Relaxed crystal structures

ZrNbMoS5 (P3m1), relaxed in r2SCAN+rVV10:
{"group": "P3m1", "cell": {"a": 3.312, "c": 15.721}, "sites": [["Zr", "1a", 0, 0, 0], ["Nb", "1a", 0, 0, 0.2232], ["Mo", "1b", "1/3", "2/3", 0.6102], ["S", "1a", 0, 0, 0.5141], ["S", "1a", 0, 0, 0.7064], ["S", "1b", "1/3", "2/3", 0.3221], ["S", "1b", "1/3", "2/3", 0.8985], ["S", "1c", "2/3", "1/3", 0.1149]]}

ZrNbMoS5 (Cmcm), relaxed in r2SCAN+rVV10:
{"group": "Cmcm", "cell": {"a": 16.552, "b": 5.723, "c": 12.824}, "sites": [["Zr", "4a", 0, 0, 0], ["Zr", "4c", 0, -0.0008, 0.25], ["Mo", "8g", 0.2026, 0.0078, 0.25], ["Nb", "8g", 0.3953, -0.0039, 0.25], ["S", "8f", 0, 0.3474, 0.1241], ["S", "16h", 0.2028, 0.3327, 0.129], ["S", "16h", 0.3934, 0.3325, 0.1251]]}

ZrNbMoS5 (P-1), relaxed in r2SCAN+rVV10:
{"group": "P-1", "cell": {"a": 8.956, "b": 5.962, "c": 6.426, "alpha": 71.08, "beta": 94.28, "gamma": 108.57}, "sites": [["Zr", "1a", 0, 0, 0], ["Zr", "1g", 0, 0.5, 0.5], ["Nb", "2i", 0.2362, 0.5805, -0.0048], ["Mo", "2i", 0.4081, 0.2569, -0.0088], ["S", "2i", -0.0077, 0.2562, 0.2387], ["S", "2i", 0.2134, 0.8508, 0.2385], ["S", "2i", 0.4033, 0.428, 0.2767], ["S", "2i", 0.5869, 0.0435, 0.2288], ["S", "2i", 0.7856, 0.6436, 0.2729]]}

ZrNbMoS5 (P3), relaxed in r2SCAN+rVV10:
{"group": "P3", "cell": {"a": 6.474, "c": 25.475}, "sites": [["Zr", "1a", 0, 0, -0.004], ["Zr", "1b", "1/3", "2/3", 0.0035], ["Zr", "1c", "2/3", "1/3", 0], ["S", "3d", 0.328, 0.0082, 0.0585], ["S", "3d", 0.658, -0.0018, 0.9405], ["Zr", "1a", 0, 0, 0.1189], ["S", "1b", "1/3", "2/3", 0.1854], ["S", "3d", 0.3365, 0.1685, 0.187], ["Nb", "1a", 0, 0, 0.2501], ["Nb", "3d", 0.4948, -0.01, 0.2498], ["S", "1b", "1/3", "2/3", 0.314], ["S", "3d", 0.3394, 0.1699, 0.313], ["Zr", "1a", 0, 0, 0.3771], ["S", "1c", "2/3", "1/3", 0.4478], ["S", "3d", 0.17, 0.3399, 0.4471], ["Nb", "1a", 0, 0, 0.5094], ["Mo", "3d", 0.5018, 0.0037, 0.5084], ["S", "1c", "2/3", "1/3", 0.5689], ["S", "3d", 0.1696, 0.3392, 0.5697], ["S", "1a", 0, 0, 0.6897], ["S", "3d", 0.5023, 0.006, 0.689], ["Nb", "1b", "1/3", "2/3", 0.749], ["Mo", "3d", 0.8364, 0.671, 0.7504], ["S", "1a", 0, 0, 0.811], ["S", "3d", 0.5004, 0.005, 0.8113], ["Zr", "1b", "1/3", "2/3", 0.886]]}

ZrNbMoS5 (C2/c), relaxed in r2SCAN+rVV10:
{"group": "C2/c", "cell": {"a": 16.655, "b": 5.755, "c": 14.544, "beta": 118.17}, "sites": [["Zr", "4a", 0, 0, 0], ["Zr", "4e", 0, 0.4996, 0.25], ["Nb", "8f", 0.1044, 0.0088, 0.2511], ["Mo", "8f", 0.2013, 0.503, 0.2498], ["S", "8f", -0.0529, 0.8488, 0.1254], ["S", "8f", 0.0535, 0.3428, 0.1246], ["S", "8f", -0.1556, 0.3397, 0.1274], ["S", "8f", 0.1548, 0.8291, 0.13], ["S", "8f", -0.2509, 0.8314, 0.1307]]}

ZrNbMoS5 (Cm), relaxed in r2SCAN+rVV10:
{"group": "Cm", "cell": {"a": 5.762, "b": 16.581, "c": 6.523, "beta": 106.45}, "sites": [["Zr", "2a", 0, 0, 0], ["Zr", "2a", 0.16, 0, 0.526], ["Mo", "4b", -0.0107, 0.203, 0.0049], ["Nb", "4b", -0.0015, 0.3965, 0.0013], ["S", "2a", -0.267, 0, 0.2565], ["S", "2a", -0.415, 0, -0.2551], ["S", "4b", -0.2571, 0.202, 0.2508], ["S", "4b", -0.4147, 0.2026, -0.2427], ["S", "4b", -0.2543, 0.3944, 0.2572], ["S", "4b", -0.4247, 0.3899, -0.2504]]}

ZrNbMoS5 (Cmcm), relaxed in r2SCAN+rVV10:
{"group": "Cmcm", "cell": {"a": 16.589, "b": 5.772, "c": 12.465}, "sites": [["Zr", "4a", 0, 0, 0], ["Zr", "4c", 0, 0.3156, 0.25], ["Mo", "8g", 0.203, 0.3284, 0.25], ["Nb", "8g", 0.3967, 0.3214, 0.25], ["S", "8f", 0, 0.6539, 0.1219], ["S", "16h", 0.2022, 0.6547, 0.1267], ["S", "16h", 0.392, 0.6592, 0.1223]]}

ZrNbMoS5 (Pc), relaxed in r2SCAN+rVV10:
{"group": "Pc", "cell": {"a": 6.53, "b": 16.571, "c": 5.764, "beta": 106.47}, "sites": [["Zr", "2a", 0, 0.1541, 0], ["Zr", "2a", 0.527, 0.1555, 0.1616], ["Nb", "2a", 0.0007, 0.0524, 0.4936], ["Nb", "2a", 0.0021, 0.2587, 0.499], ["Mo", "2a", 0.0073, 0.3577, 0.9901], ["Mo", "2a", 0.0095, 0.4521, 0.4945], ["S", "2a", 0.2562, 0.1548, 0.7334], ["S", "2a", 0.7465, 0.1558, 0.5851], ["S", "2a", 0.2585, 0.049, 0.2474], ["S", "2a", 0.7458, 0.0447, 0.0756], ["S", "2a", 0.2571, 0.2601, 0.2464], ["S", "2a", 0.751, 0.2653, 0.0755], ["S", "2a", 0.2537, 0.3564, 0.7443], ["S", "2a", 0.7592, 0.3588, 0.5859], ["S", "2a", 0.2534, 0.4523, 0.2412], ["S", "2a", 0.7654, 0.4533, 0.0853]]}

ZrNbMoS5 (Cm), relaxed in r2SCAN+rVV10:
{"group": "Cm", "cell": {"a": 5.766, "b": 82.791, "c": 6.535, "beta": 106.46}, "sites": [["Zr", "2a", 0, 0, 0], ["Zr", "2a", 0.1635, 0, 0.5267], ["Zr", "4b", 0.5001, 0.0621, 0.0001], ["Zr", "4b", 0.6636, 0.0621, 0.5269], ["Zr", "4b", 0.0007, 0.124, 0.0009], ["Zr", "4b", 0.1624, 0.1243, 0.5281], ["Nb", "4b", 0.4945, 0.0206, 0.001], ["Nb", "4b", 0.9944, 0.0415, 0.0011], ["Nb", "4b", 0.9946, 0.0826, 0.0015], ["Nb", "4b", 0.4944, 0.1036, 0.0013], ["Nb", "4b", 0.5001, 0.1449, 0.0034], ["Mo", "4b", 0.9915, 0.1647, 0.0098], ["Mo", "4b", 0.4964, 0.1836, 0.0143], ["Mo", "4b", 0.9977, 0.2026, 0.0175], ["Mo", "4b", 0.4982, 0.2216, 0.0196], ["Mo", "4b", 0.9984, 0.2405, 0.0206], ["S", "2a", 0.7337, 0, 0.2559], ["S", "2a", 0.5856, 0, 0.7481], ["S", "4b", 0.2475, 0.0212, 0.2576], ["S", "4b", 0.0762, 0.022, 0.7472], ["S", "4b", 0.7474, 0.0409, 0.2577], ["S", "4b", 0.5761, 0.0401, 0.7472], ["S", "4b", 0.2338, 0.0621, 0.256], ["S", "4b", 0.0856, 0.0621, 0.7483], ["S", "4b", 0.7475, 0.0833, 0.2579], ["S", "4b", 0.5763, 0.0841, 0.7471], ["S", "4b", 0.2481, 0.1029, 0.2591], ["S", "4b", 0.0764, 0.1021, 0.747], ["S", "4b", 0.7344, 0.1241, 0.257], ["S", "4b", 0.5859, 0.1243, 0.7475], ["S", "4b", 0.2476, 0.1451, 0.2582], ["S", "4b", 0.0766, 0.1463, 0.7524], ["S", "4b", 0.746, 0.1643, 0.2561], ["S", "4b", 0.5873, 0.1651, 0.762], ["S", "4b", 0.2438, 0.1834, 0.2584], ["S", "4b", 0.0875, 0.184, 0.7701], ["S", "4b", 0.7449, 0.2024, 0.2624], ["S", "4b", 0.5879, 0.2028, 0.7723], ["S", "4b", 0.2458, 0.2215, 0.2648], ["S", "4b", 0.0887, 0.2217, 0.7741], ["S", "4b", 0.7462, 0.2405, 0.2659], ["S", "4b", 0.5889, 0.2406, 0.7751]]}

ZrNbS3 (Cm), relaxed in r2SCAN+rVV10:
{"group": "Cm", "cell": {"a": 5.946, "b": 10.197, "c": 6.53, "beta": 107.26}, "sites": [["Zr", "2a", 0, 0, 0], ["Zr", "2a", 0.1696, 0, 0.5304], ["Nb", "4b", 0.4966, 0.1647, 0.0035], ["S", "2a", 0.7418, 0, 0.2583], ["S", "2a", 0.586, 0, 0.7502], ["S", "4b", 0.2513, 0.1702, 0.2581], ["S", "4b", 0.0812, 0.178, 0.7498]]}

ZrNbS3 (P1), relaxed in r2SCAN+rVV10:
{"group": "P1", "cell": {"a": 5.935, "b": 5.925, "c": 6.544, "alpha": 81.54, "beta": 107.74, "gamma": 119.71}, "sites": [["Zr", "1a", 0, 0, 0], ["Nb", "1a", 0.3384, 0.6689, -0.0048], ["Nb", "1a", 0.6685, 0.3389, -0.0032], ["Zr", "1a", 0.5151, 0.6725, 0.5244], ["S", "1a", 0.7476, 0.0058, 0.2516], ["S", "1a", 0.0875, 0.6616, 0.2514], ["S", "1a", 0.4305, 0.3443, 0.2507], ["S", "1a", 0.5766, 0.0135, 0.7452], ["S", "1a", 0.9283, 0.6613, 0.746], ["S", "1a", 0.244, 0.3268, 0.745]]}

ZrNbMoS5 (P1), relaxed in r2SCAN+rVV10:
{"group": "P1", "cell": {"a": 5.764, "b": 5.76, "c": 31.241, "alpha": 90.14, "beta": 90.18, "gamma": 119.85}, "sites": [["Mo", "1a", 0, 0, 0], ["Nb", "1a", 0.3334, 0.6666, -0.0013], ["Nb", "1a", 0.6668, 0.333, -0.0013], ["S", "1a", 0.6754, 0.0042, 0.049], ["S", "1a", -0.0016, 0.6718, 0.0489], ["S", "1a", 0.3307, 0.3273, 0.049], ["S", "1a", 0.6723, -0.0006, 0.9498], ["S", "1a", -0.0028, 0.671, 0.9498], ["S", "1a", 0.3256, 0.3243, 0.9498], ["Zr", "1a", 0.337, 0.6701, 0.1032], ["Zr", "1a", 0.661, -0.0048, 0.2011], ["Nb", "1a", 0.0005, 0.6646, 0.201], ["Nb", "1a", 0.3304, 0.334, 0.2009], ["S", "1a", 0.3224, 0.01, 0.1496], ["S", "1a", 0.9888, 0.3233, 0.1495], ["S", "1a", 0.6754, 0.6557, 0.1497], ["S", "1a", 0.3287, 0.0051, 0.253], ["S", "1a", 0.0066, 0.336, 0.2527], ["S", "1a", 0.6623, 0.658, 0.2529], ["Zr", "1a", 0.0023, 0.6683, 0.3071], ["Zr", "1a", 0.3251, -0.0066, 0.4053], ["Nb", "1a", 0.6641, 0.6624, 0.4053], ["Nb", "1a", -0.005, 0.332, 0.4051], ["S", "1a", 0.9851, 0.0067, 0.3537], ["S", "1a", 0.654, 0.3218, 0.3537], ["S", "1a", 0.3402, 0.6545, 0.354], ["S", "1a", 0.993, 0.0031, 0.4573], ["S", "1a", 0.6707, 0.3337, 0.457], ["S", "1a", 0.3259, 0.6559, 0.4572], ["Zr", "1a", 0.6667, 0.6664, 0.5108], ["Zr", "1a", -0.0162, -0.0153, 0.6098], ["Mo", "1a", 0.3228, 0.654, 0.6075], ["Mo", "1a", 0.6537, 0.3241, 0.6074], ["S", "1a", 0.6394, -0.0025, 0.5584], ["S", "1a", -0.0018, 0.6417, 0.5585], ["S", "1a", 0.3178, 0.3184, 0.5583], ["S", "1a", 0.6343, -0.0096, 0.6579], ["S", "1a", -0.0103, 0.635, 0.6579], ["S", "1a", 0.3426, 0.343, 0.6576], ["Mo", "1a", 0.6609, -0.0055, 0.8043], ["Mo", "1a", -0.0059, 0.6613, 0.8042], ["Mo", "1a", 0.3273, 0.3277, 0.8043], ["S", "1a", -0.0073, -0.0068, 0.7559], ["S", "1a", 0.3261, 0.6599, 0.756], ["S", "1a", 0.6593, 0.3266, 0.756], ["S", "1a", -0.0043, -0.004, 0.8525], ["S", "1a", 0.3291, 0.6628, 0.8526], ["S", "1a", 0.6624, 0.3294, 0.8525]]}

ZrNbMoS5 (P1), relaxed in r2SCAN+rVV10:
{"group": "P1", "cell": {"a": 5.76, "b": 41.769, "c": 6.535, "alpha": 88.55, "beta": 106.79, "gamma": 94.21}, "sites": [["Zr", "1a", 0, 0, 0], ["Nb", "1a", 0.5191, 0.0426, -0.001], ["Nb", "1a", 0.0347, 0.083, 0.0006], ["Zr", "1a", 0.5586, 0.1252, 0.003], ["Nb", "1a", 0.0822, 0.1667, 0.001], ["Nb", "1a", 0.5986, 0.2076, 0.0022], ["Zr", "1a", 0.122, 0.2499, 0.0043], ["Nb", "1a", 0.6457, 0.2914, 0.0025], ["Nb", "1a", 0.1623, 0.3322, 0.0036], ["Zr", "1a", 0.6856, 0.3745, 0.0059], ["Nb", "1a", 0.2094, 0.416, 0.0042], ["Nb", "1a", 0.7264, 0.457, 0.0055], ["Zr", "1a", 0.2482, 0.499, 0.007], ["Nb", "1a", 0.7736, 0.5402, 0.0059], ["Nb", "1a", 0.2959, 0.5814, 0.0074], ["Mo", "1a", 0.8067, 0.6203, 0.0127], ["Mo", "1a", 0.3303, 0.658, 0.016], ["Mo", "1a", 0.8496, 0.6957, 0.0179], ["Mo", "1a", 0.3687, 0.7335, 0.019], ["Mo", "1a", 0.8873, 0.7711, 0.0191], ["Mo", "1a", 0.4058, 0.8088, 0.0184], ["Mo", "1a", 0.9243, 0.8463, 0.0168], ["Mo", "1a", 0.442, 0.8843, 0.0141], ["Mo", "1a", 0.959, 0.9217, 0.0112], ["Mo", "1a", 0.4713, 0.96, 0.0063], ["Zr", "1a", 0.687, 0.0403, 0.5276], ["Zr", "1a", 0.2527, 0.1655, 0.5281], ["Zr", "1a", 0.8163, 0.2902, 0.5295], ["Zr", "1a", 0.3801, 0.4148, 0.5308], ["Zr", "1a", 0.9412, 0.5399, 0.5321], ["S", "1a", 0.7357, 0.0003, 0.2528], ["S", "1a", 0.2651, 0.0428, 0.254], ["S", "1a", 0.7902, 0.0825, 0.2565], ["S", "1a", 0.2988, 0.1244, 0.2567], ["S", "1a", 0.8282, 0.1673, 0.2566], ["S", "1a", 0.3535, 0.2071, 0.2569], ["S", "1a", 0.8624, 0.2491, 0.2582], ["S", "1a", 0.3918, 0.292, 0.2581], ["S", "1a", 0.9172, 0.3318, 0.2584], ["S", "1a", 0.4262, 0.3737, 0.2597], ["S", "1a", 0.9553, 0.4166, 0.2598], ["S", "1a", 0.4809, 0.4564, 0.2601], ["S", "1a", 0.9908, 0.4984, 0.2633], ["S", "1a", 0.5195, 0.5408, 0.262], ["S", "1a", 0.0418, 0.581, 0.2565], ["S", "1a", 0.563, 0.6199, 0.2604], ["S", "1a", 0.0789, 0.6575, 0.2605], ["S", "1a", 0.5986, 0.6955, 0.2634], ["S", "1a", 0.1179, 0.7333, 0.2647], ["S", "1a", 0.6368, 0.7712, 0.2648], ["S", "1a", 0.1554, 0.8088, 0.2642], ["S", "1a", 0.6734, 0.8468, 0.2622], ["S", "1a", 0.1914, 0.8843, 0.2598], ["S", "1a", 0.7091, 0.9228, 0.2545], ["S", "1a", 0.232, 0.9595, 0.257], ["S", "1a", 0.5588, 0.9987, 0.7524], ["S", "1a", 0.1136, 0.0429, 0.7465], ["S", "1a", 0.6157, 0.0845, 0.7466], ["S", "1a", 0.1239, 0.1235, 0.7496], ["S", "1a", 0.6775, 0.1676, 0.7499], ["S", "1a", 0.1789, 0.209, 0.7493], ["S", "1a", 0.6874, 0.2482, 0.7512], ["S", "1a", 0.2411, 0.2922, 0.7512], ["S", "1a", 0.7425, 0.3337, 0.7508], ["S", "1a", 0.251, 0.3728, 0.7527], ["S", "1a", 0.8048, 0.4169, 0.7531], ["S", "1a", 0.3062, 0.4582, 0.7522], ["S", "1a", 0.8146, 0.4974, 0.7529], ["S", "1a", 0.3681, 0.5413, 0.752], ["S", "1a", 0.8715, 0.5831, 0.7618], ["S", "1a", 0.4011, 0.6214, 0.7634], ["S", "1a", 0.9198, 0.6587, 0.7713], ["S", "1a", 0.4384, 0.6963, 0.7723], ["S", "1a", 0.9575, 0.7338, 0.7731], ["S", "1a", 0.4762, 0.7714, 0.7732], ["S", "1a", 0.9946, 0.8088, 0.7723], ["S", "1a", 0.5128, 0.8465, 0.771], ["S", "1a", 0.0304, 0.8838, 0.7687], ["S", "1a", 0.5496, 0.9219, 0.7669], ["S", "1a", 0.0662, 0.9583, 0.7546]]}

ZrNbMoS5 (P1), relaxed in r2SCAN+rVV10:
{"group": "P1", "cell": {"a": 5.782, "b": 8.772, "c": 6.52, "alpha": 84.94, "beta": 106.52, "gamma": 109.29}, "sites": [["Zr", "1a", 0, 0, 0], ["Zr", "1a", 0.1668, 0.0053, 0.5267], ["Nb", "1a", 0.6045, 0.2049, 0.0008], ["Mo", "1a", 0.1934, 0.4092, 0.0057], ["Nb", "1a", 0.7832, 0.5941, 0.0064], ["Mo", "1a", 0.3969, 0.7961, 0.0027], ["S", "1a", 0.7321, 0.9986, 0.255], ["S", "1a", 0.3536, 0.2136, 0.256], ["S", "1a", 0.9464, 0.4017, 0.2547], ["S", "1a", 0.5361, 0.6027, 0.2523], ["S", "1a", 0.1495, 0.7945, 0.2573], ["S", "1a", 0.5833, 0.995, 0.7493], ["S", "1a", 0.1876, 0.2216, 0.7525], ["S", "1a", 0.787, 0.4016, 0.7543], ["S", "1a", 0.3775, 0.5994, 0.7584], ["S", "1a", 0.9753, 0.782, 0.749]]}

ZrNbMoS5 (P1), relaxed in r2SCAN+rVV10:
{"group": "P1", "cell": {"a": 5.802, "b": 8.802, "c": 7.352, "alpha": 58.62, "beta": 105.55, "gamma": 109.25}, "sites": [["Zr", "1a", 0, 0, 0], ["Zr", "1a", 0.0766, 0.7779, 0.5306], ["Nb", "1a", 0.6007, 0.1902, 0.0088], ["Mo", "1a", 0.2082, 0.3997, 0.0016], ["Nb", "1a", 0.8077, 0.5877, 0.0056], ["Mo", "1a", 0.4045, 0.7903, 0.0015], ["S", "1a", 0.6895, 0.8826, 0.2612], ["S", "1a", 0.31, 0.1015, 0.261], ["S", "1a", 0.9139, 0.2921, 0.2536], ["S", "1a", 0.5048, 0.495, 0.2477], ["S", "1a", 0.1122, 0.685, 0.2563], ["S", "1a", 0.6184, 0.0932, 0.7538], ["S", "1a", 0.2458, 0.305, 0.7542], ["S", "1a", 0.8306, 0.4771, 0.7569], ["S", "1a", 0.4562, 0.6938, 0.7595], ["S", "1a", 0.0397, 0.9007, 0.7505]]}

ZrNbMoS5 (Cmc21), relaxed in r2SCAN+rVV10:
{"group": "Cmc2_1", "cell": {"a": 17.402, "b": 6.104, "c": 11.593}, "sites": [["Zr", "8b", 0.2019, 0.1551, 0], ["Nb", "4a", 0, 0.095, 0.0056], ["Nb", "4a", 0, 0.1962, 0.7279], ["Mo", "8b", 0.0875, 0.2885, 0.5069], ["S", "4a", 0, 0.1855, 0.3582], ["S", "4a", 0, 0.4834, 0.1136], ["S", "8b", 0.0923, 0.3356, 0.8818], ["S", "8b", 0.1042, -0.0039, 0.6439], ["S", "8b", 0.1923, 0.4888, 0.621], ["S", "8b", 0.194, 0.1784, 0.3743]]}
